Relaxed structures from a DFT study of a free-standing 0.65 nm thick (11-20) film of MoP (P-6m2); 4 atomic layers

They can include metastable forms, forms that only their symmetry keeps from distorting, and reference structures, such as a clean host or a free molecule. Many lattices were held, and may come from another functional.

A film (4 Mo and 4 P atoms), relaxed in PBEsol:
8
Lattice="3.1801 0 0 0 5.6048 0 0 0 19.9" pbc="T T F"
P 1.59 4.694 7.447
Mo 0 2.923 7.828
P 1.59 1.79 9.159
Mo 0 5.538 9.155
Mo 0 2.736 10.745
P 1.59 4.593 10.741
Mo 0 0.121 12.072
P 1.59 1.892 12.453

A film (4 Mo and 4 P atoms), relaxed in r2SCAN:
8
Lattice="3.1801 0 0 0 5.6048 0 0 0 19.9" pbc="T T F"
P 1.59 4.704 7.414
Mo 0 2.913 7.793
P 1.59 1.795 9.14
Mo 0 5.534 9.153
Mo 0 2.732 10.747
P 1.59 4.598 10.76
Mo 0 0.11 12.107
P 1.59 1.902 12.486
